Relaxed structures from a DFT study of interstitial H near the interface of amorphous SiO2 on amorphous InGaZnO4 (model 2)

They can include metastable forms and reference structures, such as a clean host or a free molecule. Learned potentials proposed many of the starting structures, and made any amorphous part.

A periodic cell (Ga20HIn20O150Si35Zn20, charge +1), relaxed in r2SCAN:
246
Lattice="11 0 0 0 11 0 0 0 26.7144" pbc="T T T"
O 6.981 1.465 0.148
In 8.4 5.824 0.118
In 10.984 9.037 0.059
O 3.5 9.067 0.146
Zn 9.017 1.157 0.241
O 7.242 3.974 0.524
Zn 10.706 3.524 0.625
O 6.689 6.948 0.725
O 6.79 9.524 0.916
O 9.74 10.538 0.985
Zn 5.913 0.231 1.073
Ga 2.529 10.53 1.115
Zn 2.648 7.573 1.252
O 9.701 7.783 1.254
O 3.947 6.253 1.687
O 4.213 0.049 1.807
O 9.52 2.404 1.781
Zn 2.333 2.554 1.752
O 1.422 9.18 1.814
O 1 4.074 2.023
O 9.066 5.324 2.103
O 1.604 0.852 2.157
In 8.48 9.223 2.264
Zn 10.686 6.564 2.362
Zn 10.547 0.727 2.457
In 7.878 3.437 2.582
In 5.712 6.663 2.588
O 1.471 6.838 2.936
O 3.538 3.341 2.95
In 2.83 5.252 3.192
O 6.581 1.977 3.324
O 7.462 7.638 3.452
Ga 4.543 10.258 3.475
O 8.927 10.812 3.534
O 6.737 5.064 3.64
Ga 1.611 8.591 3.645
O 3.515 8.751 3.707
In 0.049 3.615 3.811
Ga 8.476 5.976 3.849
O 6.348 10.187 3.755
Zn 4.804 2.394 4.016
Zn 1.899 0.831 4.28
O 0.144 1.64 4.251
Ga 7.344 0.665 4.425
O 9.126 4.066 4.404
O 4.429 6.26 4.414
O 10.056 6.735 4.423
O 3.842 0.629 4.493
O 0.899 10.015 4.622
O 1.535 4.643 5.079
Zn 6.872 8.679 5.114
Zn 10.069 0.09 5.154
Ga 5.716 5.142 5.332
Ga 3.705 7.714 5.457
O 1.779 7.778 5.543
O 8.613 1.343 5.639
O 4.554 3.641 5.589
O 5.018 9.012 5.964
Ga 2.756 3.614 6.136
In 0.238 6.337 6.119
O 6.644 6.731 6.124
O 8.296 9.569 6.1
O 6.161 0.966 6.225
O 2.347 1.797 6.284
In 9.016 3.241 6.411
O 7.027 4.223 6.412
In 4.287 0.077 6.511
Ga 1.074 9.48 6.467
O 10.967 10.968 6.937
O 3.969 6.666 7.028
O 9.541 5.307 7.121
Zn 7.846 0.381 7.282
Zn 6.138 2.683 7.264
Ga 7.722 5.791 7.328
O 2.678 9.881 7.261
Ga 0.876 1.48 7.418
O 10.872 3.014 7.41
O 10.857 8.312 7.441
Zn 5.558 7.745 7.487
Ga 9.038 8.832 7.575
O 2.802 4.104 7.899
O 8.035 2.26 8.131
O 1.06 6.089 8.177
Ga 2.967 5.941 8.362
O 8.195 7.398 8.366
O 4.414 0.61 8.585
Zn 10.971 4.51 8.642
O 8.363 10.121 8.785
Zn 3.331 2.493 8.867
O 5.401 3.054 9.006
O 1.654 1.429 9.091
O 7.189 5.234 9.077
O 5.41 8.721 9.061
Ga 0.657 7.802 9.22
In 3.533 9.701 9.165
O 2.57 7.732 9.546
Ga 8.6 2.689 9.807
O 4.162 5.738 9.813
Ga 8.712 6.165 9.818
Ga 5.651 4.634 9.924
O 0.5 9.559 10.03
Zn 9.838 10.564 10.002
O 9.496 4.373 10.147
O 9.952 1.495 10.187
O 10.332 7.051 10.243
In 7.043 8.944 10.284
In 5.282 1.327 10.413
Ga 0.687 1.98 10.529
O 3.69 2.614 10.848
O 1.046 3.788 10.874
O 7.356 2.15 11.105
Ga 3.7 7.072 11.121
O 3.493 10.576 11.055
O 7.886 7.119 11.185
O 6.103 10.615 11.315
O 8.742 9.733 11.52
Ga 2.75 3.888 11.666
In 1.571 10.097 11.734
O 5.907 4.731 11.763
Zn 10.582 4.667 11.906
O 5.302 7.847 11.873
O 0.912 1.081 12.109
O 2.984 5.667 12.236
In 9.666 7.94 12.242
O 2.707 8.25 12.278
In 7.662 0.397 12.422
Zn 6.929 3.379 12.676
In 4.417 9.64 12.738
In 6.698 6.409 12.769
O 10.769 6.285 12.866
Zn 1.47 7.01 13.131
O 0.303 9.057 13.3
O 2.648 3.385 13.448
O 6.213 1.819 13.505
O 10.361 3.443 13.622
O 8.088 4.715 13.562
O 8.172 7.574 13.844
O 2.454 10.475 13.806
O 8.967 0.691 13.896
In 0.982 2.091 13.889
In 3.509 5.069 14.239
O 5.615 10.447 14.2
O 5.304 6.217 14.427
Si 1.147 9.838 14.479
Si 9.2 4.081 14.587
Si 5.647 0.96 14.764
O 0.186 0.052 15.019
O 2.188 6.469 15.065
Si 9.545 10.953 15.171
O 4.192 1.499 15.265
Si 8.175 8.091 15.372
O 9.016 9.456 15.394
O 8.347 3.019 15.481
O 4.032 8.226 15.639
Si 5.317 7.239 15.716
O 1.667 2.452 15.751
O 9.897 5.007 15.758
O 6.608 8.164 15.816
O 1.439 8.889 15.757
Si 2.524 7.735 16.021
O 6.631 1.122 16.064
Si 3.201 2.405 16.13
O 3.932 3.966 16.153
O 9.22 0.756 16.537
Si 8.014 1.832 16.513
O 8.826 7.19 16.534
O 5.115 6.228 16.974
Si 9.441 5.818 17.082
Si 4.704 4.734 17.415
O 2.535 7.453 17.616
O 3.177 1.955 17.688
O 5.99 3.912 17.858
O 7.995 2.377 18.041
O 8.364 5.013 17.984
O 10.627 6.227 18.133
O 0.728 0.77 18.345
Si 7.456 3.805 18.546
O 3.673 4.789 18.638
Si 1.969 1.81 18.728
Si 2.616 7.889 19.15
O 1.331 3.196 19.237
O 9.787 9.783 19.194
Si 10.761 0.061 19.415
O 3.116 9.422 19.406
Si 10.882 6.609 19.683
O 1.103 7.727 19.768
O 2.749 1.084 19.967
O 3.57 6.975 20.037
Si 3.828 5.388 20.139
O 7.39 3.834 20.158
O 10.028 1.135 20.355
O 9.683 7.455 20.395
O 0.992 10.273 20.427
Si 2.679 10.576 20.445
O 0.24 5.25 20.495
H 0.844 9.288 20.451
Si 9.211 8.991 20.568
Si 1.272 3.997 20.656
O 5.303 5.26 20.697
O 2.721 4.626 21.024
O 7.647 9.066 20.955
Si 6.507 4.441 21.38
O 9.859 9.969 21.749
O 7.799 0.548 21.809
Si 9.418 0.585 21.781
O 0.937 2.885 21.774
O 3.177 10.475 21.934
O 5.832 3.256 22.242
Si 7.218 10.055 22.213
O 7.345 5.466 22.265
O 5.629 9.936 22.308
O 10.048 1.498 22.933
Si 4.368 10.637 23.031
Si 0.455 2.289 23.197
O 8.756 7.455 23.335
O 4.809 1.14 23.37
O 9.631 5.053 23.399
Si 8.253 5.913 23.53
Si 5.274 2.665 23.624
O 7.875 9.806 23.671
O 1.385 1.241 24.025
O 3.93 3.405 24.192
O 0.448 3.508 24.225
O 0.951 6.024 24.281
O 3.826 9.914 24.344
Si 8.857 8.7 24.375
Si 10.773 4.932 24.514
O 6.443 2.832 24.742
O 3.225 7.356 24.808
O 10.311 9.171 24.811
O 7.567 5.675 24.939
Si 2.057 6.394 25.407
O 5.574 8.4 25.439
Si 3.981 8.68 25.38
Si 1.203 1.283 25.665
Si 3.454 3.546 25.736
O 8.132 8.254 25.773
O 2.741 4.979 25.938
O 10.227 4.934 26.056
O 10.777 1.847 26.181
O 2.374 2.379 26.252
O 1.531 10.821 26.258
Si 6.369 2.926 26.373
O 1.295 7.178 26.593
Si 6.719 8.306 26.551
O 4.761 3.196 26.667

A periodic cell (Ga20HIn20O150Si35Zn20, charge +1), relaxed in r2SCAN:
246
Lattice="11 0 0 0 11 0 0 0 26.7144" pbc="T T T"
O 6.98 1.455 0.144
In 8.399 5.806 0.118
In 10.993 9.027 0.071
Zn 9.014 1.149 0.243
O 3.51 9.058 0.16
O 7.238 3.964 0.526
Zn 10.707 3.515 0.626
O 6.701 6.941 0.731
O 6.797 9.518 0.92
O 9.744 10.532 0.984
Zn 5.918 0.226 1.086
Ga 2.533 10.527 1.118
Zn 2.654 7.566 1.26
O 9.709 7.78 1.263
O 3.954 6.243 1.686
O 4.215 0.048 1.812
O 9.518 2.398 1.777
Zn 2.333 2.551 1.754
O 1.424 9.178 1.816
O 1 4.07 2.022
O 9.068 5.317 2.102
O 1.604 0.85 2.154
In 8.487 9.218 2.269
Zn 10.691 6.554 2.363
Zn 10.548 0.724 2.458
In 7.879 3.431 2.586
In 5.715 6.659 2.59
O 3.542 3.338 2.947
O 1.477 6.834 2.936
In 2.835 5.248 3.195
O 6.58 1.971 3.321
O 7.465 7.634 3.454
Ga 4.543 10.254 3.48
O 8.927 10.812 3.533
O 6.738 5.06 3.64
Ga 1.61 8.587 3.648
O 3.514 8.748 3.706
In 0.052 3.616 3.814
Ga 8.478 5.972 3.848
O 6.348 10.184 3.754
Zn 4.804 2.391 4.017
O 0.144 1.639 4.248
Zn 1.899 0.83 4.284
Ga 7.343 0.662 4.427
O 9.127 4.063 4.403
O 4.43 6.26 4.414
O 10.06 6.729 4.419
O 3.841 0.627 4.495
O 0.897 10.015 4.621
O 1.537 4.643 5.077
Zn 6.872 8.676 5.115
Zn 10.067 0.09 5.155
Ga 5.715 5.141 5.332
Ga 3.704 7.714 5.457
O 1.778 7.778 5.543
O 8.613 1.345 5.638
O 4.553 3.641 5.587
O 5.016 9.013 5.96
Ga 2.755 3.614 6.136
In 0.235 6.338 6.122
O 6.641 6.732 6.122
O 8.298 9.57 6.095
O 6.161 0.967 6.223
O 2.343 1.798 6.28
In 9.015 3.244 6.412
O 7.024 4.224 6.41
In 4.288 0.077 6.513
Ga 1.072 9.482 6.467
O 10.966 10.971 6.936
O 3.967 6.667 7.027
O 9.538 5.309 7.118
Zn 7.845 0.385 7.282
Zn 6.135 2.684 7.266
Ga 7.72 5.792 7.327
O 2.677 9.882 7.259
Ga 0.874 1.483 7.418
O 10.872 3.019 7.409
O 10.854 8.315 7.439
Zn 5.556 7.747 7.488
Ga 9.035 8.834 7.573
O 2.796 4.108 7.897
O 8.032 2.265 8.128
O 1.057 6.093 8.178
Ga 2.962 5.946 8.36
O 8.19 7.4 8.361
O 4.408 0.616 8.583
Zn 10.977 4.51 8.65
O 8.361 10.125 8.78
Zn 3.327 2.499 8.869
O 5.394 3.059 9.004
O 1.65 1.435 9.092
O 7.184 5.237 9.075
O 5.407 8.732 9.055
Ga 0.653 7.809 9.221
In 3.528 9.708 9.166
O 2.566 7.739 9.543
Ga 8.594 2.699 9.804
O 4.157 5.745 9.81
Ga 8.706 6.172 9.816
Ga 5.643 4.639 9.921
O 0.5 9.569 10.024
Zn 9.836 10.57 9.996
O 9.491 4.381 10.144
O 9.946 1.502 10.181
O 10.325 7.061 10.239
In 7.035 8.95 10.285
In 5.271 1.331 10.418
Ga 0.68 1.99 10.526
O 3.684 2.625 10.851
O 1.04 3.801 10.861
O 7.349 2.159 11.097
Ga 3.692 7.08 11.119
O 3.491 10.589 11.053
O 7.879 7.125 11.182
O 6.101 10.622 11.314
O 8.739 9.741 11.514
Ga 2.74 3.9 11.666
In 1.566 10.112 11.732
O 5.895 4.739 11.758
Zn 10.578 4.677 11.906
O 5.295 7.856 11.865
O 0.905 1.095 12.107
O 2.975 5.679 12.232
In 9.659 7.948 12.241
O 2.702 8.263 12.273
In 7.665 0.409 12.41
Zn 6.915 3.385 12.668
In 4.409 9.646 12.738
In 6.688 6.416 12.766
O 10.764 6.296 12.861
Zn 1.46 7.033 13.139
O 0.297 9.068 13.296
O 2.622 3.406 13.449
O 6.214 1.817 13.49
O 8.075 4.725 13.544
O 10.347 3.453 13.614
O 8.163 7.587 13.839
O 2.445 10.491 13.799
O 8.967 0.713 13.885
In 0.968 2.101 13.892
In 3.489 5.09 14.24
O 5.6 10.451 14.202
O 5.291 6.23 14.422
Si 1.139 9.854 14.475
Si 9.18 4.088 14.575
Si 5.64 0.967 14.752
O 0.176 0.068 15.012
O 2.174 6.493 15.066
O 4.19 1.531 15.235
Si 9.536 10.974 15.164
Si 8.167 8.107 15.366
O 8.993 9.482 15.381
O 8.319 3.027 15.459
O 4.025 8.238 15.638
O 9.867 5.012 15.748
Si 5.307 7.248 15.715
O 1.66 2.444 15.755
O 6.604 8.166 15.818
O 1.431 8.912 15.754
Si 2.514 7.757 16.03
O 6.621 1.124 16.055
Si 3.197 2.418 16.117
O 3.9 3.99 16.151
O 9.215 0.779 16.53
Si 7.998 1.846 16.503
O 8.842 7.218 16.523
O 5.109 6.234 16.971
Si 9.405 5.823 17.07
Si 4.671 4.75 17.419
O 2.519 7.487 17.619
O 3.217 1.96 17.671
O 5.935 3.896 17.866
O 8.28 5.043 17.937
O 7.974 2.4 18.026
O 10.578 6.176 18.143
O 0.807 0.749 18.395
Si 7.413 3.821 18.529
O 3.647 4.831 18.646
Si 2.055 1.8 18.755
Si 2.557 7.894 19.169
O 9.877 9.778 19.221
O 1.39 3.176 19.252
Si 10.787 0.104 19.447
O 2.955 9.456 19.421
Si 10.858 6.545 19.692
O 1.102 7.58 19.788
O 2.881 1.085 19.967
O 3.621 7.045 20.012
O 7.37 3.858 20.143
Si 3.811 5.451 20.14
O 9.925 1.164 20.303
O 9.677 7.43 20.408
O 0.147 5.159 20.496
Si 2.658 10.603 20.5
Si 9.275 8.979 20.566
O 0.964 10.534 20.637
Si 1.272 3.994 20.655
O 5.274 5.269 20.719
O 2.673 4.723 21.021
O 7.717 9.088 20.971
Si 6.493 4.454 21.375
H 0.443 10.145 21.41
O 7.773 0.547 21.832
Si 9.377 0.644 21.759
O 0.989 2.857 21.771
O 9.919 10.012 21.763
O 3.197 10.452 21.97
O 5.843 3.256 22.24
Si 7.234 10.037 22.233
O 7.343 5.472 22.263
O 5.65 9.885 22.334
O 10.041 1.54 22.9
Si 4.399 10.617 23.05
Si 0.467 2.295 23.189
O 8.765 7.448 23.341
O 4.859 1.12 23.36
O 9.63 5.041 23.402
Si 8.254 5.906 23.528
Si 5.291 2.655 23.619
O 7.917 9.808 23.679
O 1.361 1.219 24.02
O 3.933 3.374 24.182
O 0.467 3.512 24.216
O 0.948 6.03 24.284
Si 8.877 8.685 24.388
O 3.851 9.923 24.376
Si 10.777 4.93 24.513
O 6.453 2.833 24.742
O 3.227 7.359 24.812
O 10.337 9.147 24.814
O 7.567 5.674 24.938
Si 2.062 6.389 25.407
O 5.584 8.385 25.447
Si 3.992 8.673 25.396
Si 1.197 1.273 25.664
Si 3.455 3.531 25.724
O 8.145 8.251 25.781
O 2.751 4.97 25.919
O 10.23 4.923 26.054
O 10.771 1.841 26.173
O 2.369 2.371 26.24
O 1.534 10.813 26.258
Si 6.369 2.917 26.372
O 1.303 7.165 26.6
Si 6.73 8.299 26.558
O 4.76 3.181 26.659

A periodic cell (Ga20HIn20O150Si35Zn20, charge +1), relaxed in r2SCAN:
246
Lattice="11 0 0 0 11 0 0 0 26.7144" pbc="T T T"
In 8.445 5.901 0.148
Zn 9.081 1.187 0.24
O 7.092 1.498 0.161
O 7.27 4.041 0.584
Zn 10.69 3.603 0.665
O 6.75 7.063 0.672
O 9.783 10.52 0.927
Zn 5.898 0.331 1.025
O 6.689 9.575 0.964
Ga 2.498 10.564 0.979
Zn 2.672 7.614 1.131
O 9.679 7.751 1.154
O 4.191 0.036 1.719
Zn 2.324 2.58 1.732
O 3.977 6.354 1.685
O 1.429 9.18 1.707
O 9.55 2.434 1.834
O 1.017 4.116 2.041
O 1.604 0.861 2.098
O 9.099 5.35 2.135
In 8.473 9.245 2.175
Zn 10.692 6.582 2.332
Zn 10.566 0.725 2.423
In 5.755 6.728 2.547
In 7.892 3.465 2.606
O 3.551 3.387 2.904
O 1.468 6.871 2.895
In 2.84 5.3 3.146
O 6.57 2.002 3.298
O 7.487 7.682 3.428
Ga 4.525 10.291 3.404
O 8.916 10.821 3.481
O 6.748 5.115 3.632
Ga 1.621 8.617 3.573
O 3.506 8.79 3.694
In 0.043 3.619 3.806
O 6.315 10.213 3.768
Ga 8.489 6.015 3.858
Zn 4.792 2.426 3.987
Zn 1.901 0.824 4.223
O 0.159 1.641 4.237
O 3.833 0.657 4.445
Ga 7.337 0.679 4.378
O 9.131 4.095 4.427
O 4.425 6.294 4.406
O 10.06 6.779 4.432
O 0.891 10.016 4.564
Zn 10.051 0.107 5.113
O 1.529 4.663 5.069
Zn 6.854 8.713 5.093
Ga 5.711 5.177 5.308
Ga 3.692 7.734 5.45
O 1.773 7.794 5.527
O 8.588 1.36 5.608
O 4.554 3.666 5.565
O 4.999 9.029 5.97
Ga 2.754 3.63 6.105
In 0.241 6.349 6.111
O 6.639 6.767 6.114
O 8.277 9.597 6.091
O 6.125 0.998 6.228
O 2.361 1.808 6.272
In 8.99 3.257 6.412
O 7.009 4.257 6.41
Ga 1.066 9.482 6.423
In 4.257 0.097 6.483
O 10.962 10.976 6.883
O 9.522 5.333 7.145
O 3.944 6.697 7.054
Zn 7.806 0.4 7.249
Zn 6.104 2.715 7.247
Ga 7.702 5.824 7.327
O 2.656 9.895 7.251
Ga 0.863 1.493 7.374
O 10.859 3.032 7.384
O 10.845 8.324 7.429
Zn 5.542 7.775 7.481
Ga 9.033 8.855 7.556
O 2.803 4.107 7.872
O 8 2.28 8.124
O 1.048 6.105 8.192
Ga 2.947 5.927 8.365
O 8.172 7.439 8.378
O 4.392 0.604 8.591
Zn 10.924 4.529 8.632
Zn 3.312 2.489 8.838
O 8.35 10.149 8.768
O 5.396 3.059 9.012
O 1.629 1.44 9.052
O 7.129 5.291 9.074
O 5.382 8.72 9.077
Ga 0.621 7.812 9.221
In 3.503 9.706 9.16
O 2.537 7.754 9.617
Ga 8.553 2.694 9.81
Ga 8.67 6.178 9.828
Ga 5.607 4.649 9.919
O 4.054 5.68 9.881
O 0.461 9.57 10.007
Zn 9.819 10.6 9.994
O 9.931 1.526 10.124
O 9.442 4.383 10.159
O 10.29 7.067 10.25
In 7.06 8.977 10.222
In 5.25 1.327 10.413
Ga 0.662 2.024 10.474
O 3.648 2.608 10.823
O 1.035 3.826 10.845
O 7.338 2.107 11.14
O 3.437 10.561 11.074
Ga 3.589 7.068 11.173
O 7.838 7.144 11.198
O 6.053 10.591 11.324
O 8.704 9.774 11.521
Ga 2.749 3.925 11.634
In 1.501 10.114 11.731
O 5.907 4.71 11.754
Zn 10.567 4.635 11.931
O 5.206 7.788 11.895
O 0.824 1.092 12.029
In 9.62 7.939 12.24
O 2.91 5.676 12.313
O 2.614 8.297 12.396
In 7.599 0.368 12.462
Zn 6.884 3.349 12.696
In 4.408 9.601 12.694
In 6.637 6.395 12.764
O 10.723 6.282 12.878
Zn 1.441 6.944 13.211
O 0.116 9.187 13.242
O 2.721 3.316 13.396
O 6.108 1.816 13.548
O 10.403 3.299 13.576
O 8.106 4.595 13.595
In 1.157 1.956 13.857
O 8.094 7.58 13.863
O 2.156 10.734 13.87
O 8.627 0.498 14.19
O 5.497 10.429 14.206
In 3.438 4.961 14.343
O 5.257 6.117 14.43
Si 0.946 9.873 14.475
Si 9.269 3.955 14.553
Si 5.539 0.93 14.788
O 2.132 6.377 15.14
O 10.96 10.954 15.219
O 4.133 1.435 15.425
Si 8.047 7.937 15.437
O 3.92 8.234 15.425
Si 9.369 10.764 15.35
O 8.484 2.876 15.53
O 1.306 8.785 15.591
O 9.995 4.901 15.674
Si 5.164 7.218 15.653
O 8.896 9.29 15.695
O 1.653 2.448 15.754
O 6.482 8.091 15.838
Si 2.455 7.739 15.982
O 6.579 1.048 16.067
Si 3.121 2.305 16.326
O 3.87 3.864 16.316
O 8.607 6.882 16.501
Si 7.864 1.843 16.559
O 9.094 0.652 16.842
O 4.75 6.291 16.917
Si 9.555 5.689 17.011
Si 4.74 4.761 17.412
O 6.262 4.285 17.472
O 2.515 7.717 17.575
O 2.981 1.768 17.853
O 10.789 6.283 17.877
O 0.475 0.791 17.988
O 7.733 2.363 18.066
O 8.736 4.788 18.083
Si 9.965 0.372 18.349
Si 7.465 3.905 18.497
O 9.514 9.832 18.625
Si 1.649 1.645 18.79
O 4.063 4.613 18.837
O 1.195 3.141 19.229
Si 2.616 7.982 19.161
Si 10.911 6.595 19.477
O 9.586 1.269 19.638
O 2.907 9.514 19.552
O 3.785 7.065 19.784
O 1.205 7.499 19.765
O 7.111 4.022 20.049
O 9.681 7.536 19.968
O 1.926 0.833 20.143
Si 9.256 9.076 20.09
Si 3.878 5.511 20.183
O 10.987 5.201 20.3
Si 1.17 4.109 20.545
O 2.524 4.943 20.808
O 7.794 9.095 20.779
Si 2.555 10.499 20.814
O 5.14 5.368 21.147
O 10.077 10.137 21.06
Si 9.425 0.671 21.157
O 7.838 0.558 21.451
Si 6.441 4.474 21.467
O 3.851 10.989 21.629
H 0.661 9.739 21.77
O 1.034 3.209 21.861
O 1.617 9.783 21.893
Si 7.458 10.078 22.068
O 10.193 1.47 22.28
O 5.931 3.156 22.253
O 7.473 5.33 22.326
O 5.944 9.801 22.474
Si 0.279 2.399 23.018
Si 4.671 10.657 22.972
O 8.227 7.7 23.267
O 8.386 10.123 23.415
O 9.787 5.786 23.505
O 5.221 1.022 23.649
Si 8.198 6.103 23.554
Si 5.466 2.613 23.69
O 1.243 1.517 23.986
O 10.532 3.423 23.986
O 3.812 9.824 24.052
O 4.063 3.289 24.211
O 1.206 5.488 24.338
Si 8.845 8.82 24.281
Si 10.689 4.94 24.506
O 3.225 7.291 24.705
O 10.381 8.829 24.715
O 6.615 2.985 24.784
O 7.597 5.784 24.988
Si 3.925 8.681 25.197
Si 2.187 6.235 25.388
O 5.514 8.445 25.416
Si 1.173 1.403 25.614
Si 3.592 3.489 25.748
O 8.054 8.686 25.704
O 3.062 4.98 26.024
O 10.222 4.969 26.077
O 1.488 10.912 26.135
O 10.792 1.958 26.235
O 2.388 2.436 26.224
Si 6.48 2.96 26.402
O 1.343 7.043 26.51
Si 6.681 8.434 26.502
O 3.37 9.123 26.646
O 4.857 3.049 26.697
In -0.001 8.975 26.675

A periodic cell (Ga20HIn20O150Si35Zn20, charge -1), relaxed in r2SCAN:
246
Lattice="11 0 0 0 11 0 0 0 26.7144" pbc="T T T"
O 6.953 1.452 0.131
In 8.377 5.764 0.063
In 10.961 9.055 0.059
Zn 9.003 1.179 0.221
O 3.496 9.059 0.167
O 7.224 3.943 0.524
Zn 10.714 3.53 0.611
O 6.711 6.906 0.75
Zn 5.865 0.167 0.943
O 6.762 9.477 0.915
O 9.715 10.57 0.995
Ga 2.524 10.524 1.121
Zn 2.633 7.562 1.235
O 9.72 7.842 1.313
Zn 2.344 2.56 1.715
O 3.947 6.257 1.694
O 4.217 0.059 1.798
O 9.522 2.419 1.786
O 1.419 9.185 1.831
O 1.008 4.082 2.013
O 9.067 5.339 2.08
O 1.615 0.862 2.172
Zn 10.696 6.581 2.349
In 8.465 9.254 2.269
Zn 10.549 0.743 2.448
In 7.881 3.448 2.58
In 5.713 6.676 2.593
O 1.481 6.839 2.946
O 3.52 3.33 2.964
In 2.835 5.252 3.193
O 6.599 2.017 3.38
O 7.462 7.653 3.463
Ga 4.566 10.275 3.465
O 6.746 5.078 3.638
Ga 1.627 8.597 3.647
O 8.934 10.832 3.551
O 3.534 8.768 3.716
In 0.054 3.624 3.795
Ga 8.488 5.994 3.829
O 6.366 10.201 3.766
Zn 4.808 2.405 4.02
Zn 1.916 0.845 4.271
O 0.156 1.654 4.256
Ga 7.359 0.684 4.445
O 9.138 4.079 4.4
O 4.436 6.267 4.418
O 10.066 6.739 4.425
O 3.861 0.634 4.499
O 0.921 10.025 4.63
O 1.54 4.65 5.082
Zn 6.889 8.691 5.123
Zn 10.089 0.103 5.157
Ga 5.731 5.148 5.331
Ga 3.721 7.725 5.459
O 1.794 7.785 5.547
O 4.56 3.658 5.59
O 8.638 1.357 5.661
O 5.036 9.019 5.973
Ga 2.764 3.631 6.141
In 0.246 6.339 6.126
O 6.651 6.736 6.123
O 8.315 9.577 6.107
O 6.184 0.968 6.238
O 2.363 1.811 6.283
In 9.048 3.26 6.42
O 7.043 4.227 6.404
In 4.309 0.08 6.521
Ga 1.095 9.49 6.473
O 10.989 10.981 6.938
O 3.982 6.679 7.03
O 9.556 5.314 7.116
Zn 7.876 0.395 7.302
Zn 6.17 2.689 7.273
Ga 7.742 5.8 7.318
O 2.698 9.888 7.273
Ga 0.895 1.493 7.421
O 10.902 3.035 7.427
O 10.875 8.324 7.442
Zn 5.576 7.748 7.496
Ga 9.055 8.843 7.587
O 2.819 4.122 7.905
O 8.056 2.279 8.136
O 1.075 6.096 8.18
Ga 2.983 5.965 8.373
O 8.208 7.403 8.352
O 4.438 0.618 8.595
Zn 0.037 4.498 8.709
O 8.382 10.129 8.794
Zn 3.36 2.504 8.865
O 5.418 3.064 9.004
O 1.687 1.433 9.086
O 7.208 5.24 9.059
O 5.43 8.733 9.062
Ga 0.674 7.818 9.226
In 3.555 9.713 9.186
O 2.586 7.739 9.544
Ga 8.614 2.694 9.821
O 4.196 5.762 9.808
Ga 8.726 6.172 9.813
Ga 5.677 4.644 9.922
O 0.515 9.575 10.034
Zn 9.838 10.571 10.04
O 9.984 1.505 10.149
O 9.503 4.381 10.161
O 10.336 7.071 10.224
In 7.042 8.946 10.318
In 5.298 1.345 10.44
Ga 0.712 1.984 10.519
O 3.699 2.634 10.844
O 1.05 3.811 10.819
O 7.378 2.144 11.11
Ga 3.732 7.072 11.144
O 3.514 10.577 11.077
O 7.902 7.122 11.177
O 6.114 10.626 11.311
O 8.745 9.735 11.534
Ga 2.745 3.906 11.66
O 5.963 4.731 11.74
In 1.585 10.105 11.744
Zn 10.579 4.652 11.941
O 5.332 7.862 11.885
O 0.921 1.095 12.098
O 3.026 5.666 12.24
In 9.69 7.944 12.255
O 2.726 8.251 12.276
In 7.633 0.378 12.483
Zn 6.992 3.395 12.685
O 10.82 6.299 12.829
In 6.743 6.402 12.782
In 4.406 9.623 12.8
Zn 1.508 7.016 13.189
O 0.327 9.061 13.298
O 2.592 3.398 13.422
O 6.215 1.855 13.489
O 8.142 4.755 13.525
O 10.372 3.485 13.641
O 9.046 0.734 13.839
O 8.227 7.576 13.839
O 2.463 10.487 13.793
In 0.948 2.089 13.898
O 5.68 10.488 14.168
In 3.506 5.029 14.274
O 5.352 6.127 14.392
Si 1.164 9.842 14.49
Si 9.209 4.129 14.623
Si 5.653 1.001 14.76
O 0.192 0.045 15.022
O 2.223 6.477 15.065
O 4.179 1.515 15.201
Si 9.545 10.998 15.161
O 8.946 9.527 15.337
O 8.292 3.037 15.404
Si 8.242 8.083 15.384
O 4.111 8.196 15.45
O 1.656 2.418 15.735
Si 5.359 7.172 15.671
O 1.511 8.889 15.733
O 9.865 5.008 15.821
O 6.668 8.063 15.808
Si 2.623 7.757 16.008
O 6.622 1.166 16.06
Si 3.18 2.357 16.141
O 3.863 3.94 16.163
O 9.213 0.831 16.496
Si 8.003 1.898 16.508
O 9.007 7.265 16.514
O 5.095 6.173 16.913
Si 9.437 5.847 17.189
Si 4.615 4.725 17.439
O 3.204 1.826 17.649
O 2.819 7.558 17.569
O 8.09 5.142 17.805
O 5.854 3.84 17.887
O 7.987 2.491 18.006
O 10.49 6.042 18.339
O 0.768 0.67 18.386
Si 7.36 3.896 18.503
O 3.577 4.855 18.631
Si 2.039 1.661 18.763
Si 2.476 7.944 19.117
O 1.419 3.071 19.192
O 9.769 9.805 19.234
O 0.918 7.758 19.267
O 3.031 9.428 19.476
Si 10.839 10.997 19.554
O 2.898 1.01 19.974
Si 10.925 6.573 19.99
O 7.299 3.961 20.114
O 3.329 6.984 20.095
Si 3.653 5.423 20.162
O 9.949 1.123 20.349
O 10.984 4.883 20.411
O 9.513 7.421 20.356
Si 2.536 10.543 20.541
Si 1.177 3.852 20.597
Si 9.195 8.969 20.554
O 0.936 10.441 20.626
O 5.144 5.3 20.73
O 7.602 9.094 20.944
O 2.583 4.585 21.011
Si 6.404 4.519 21.347
H 0.598 6.84 21.314
O 0.999 2.691 21.734
Si 9.378 0.572 21.771
O 9.749 9.952 21.807
O 7.75 0.574 21.885
O 3.13 10.453 22.022
O 5.807 3.294 22.228
Si 7.205 10.053 22.21
O 7.248 5.525 22.262
O 5.613 9.935 22.34
O 10.02 1.459 22.96
Si 4.35 10.64 23.034
Si 0.447 2.212 23.15
O 4.79 1.154 23.38
O 9.547 4.991 23.397
O 8.776 7.422 23.375
Si 8.203 5.905 23.507
Si 5.254 2.675 23.591
O 7.801 9.758 23.708
O 1.372 1.205 24.05
O 3.916 3.424 24.186
O 0.439 3.477 24.151
O 0.892 6.007 24.293
Si 8.838 8.696 24.369
O 3.886 9.955 24.419
Si 10.735 4.88 24.456
O 6.415 2.841 24.733
O 3.161 7.38 24.817
O 10.273 9.206 24.84
O 7.5 5.661 24.919
Si 2.003 6.393 25.396
Si 3.969 8.675 25.387
O 5.544 8.304 25.475
Si 1.187 1.279 25.664
Si 3.432 3.557 25.718
O 8.138 8.21 25.791
O 2.716 4.988 25.936
O 10.198 4.882 26.02
O 10.769 1.853 26.198
O 2.357 2.385 26.259
O 1.507 10.824 26.291
Si 6.338 2.917 26.353
Si 6.72 8.248 26.549
O 1.256 7.165 26.608
O 4.736 3.201 26.666
